Relaxed crystal structures

SrCaSn (Pnma), relaxed in r2SCAN+rVV10:
{"group": "Pnma", "cell": {"a": 8.399, "b": 5.154, "c": 9.559}, "sites": [["Sr", "4c", 0.0206, 0.25, 0.1831], ["Ca", "4c", 0.1498, 0.25, 0.5719], ["Sn", "4c", 0.265, 0.25, 0.8922]]}
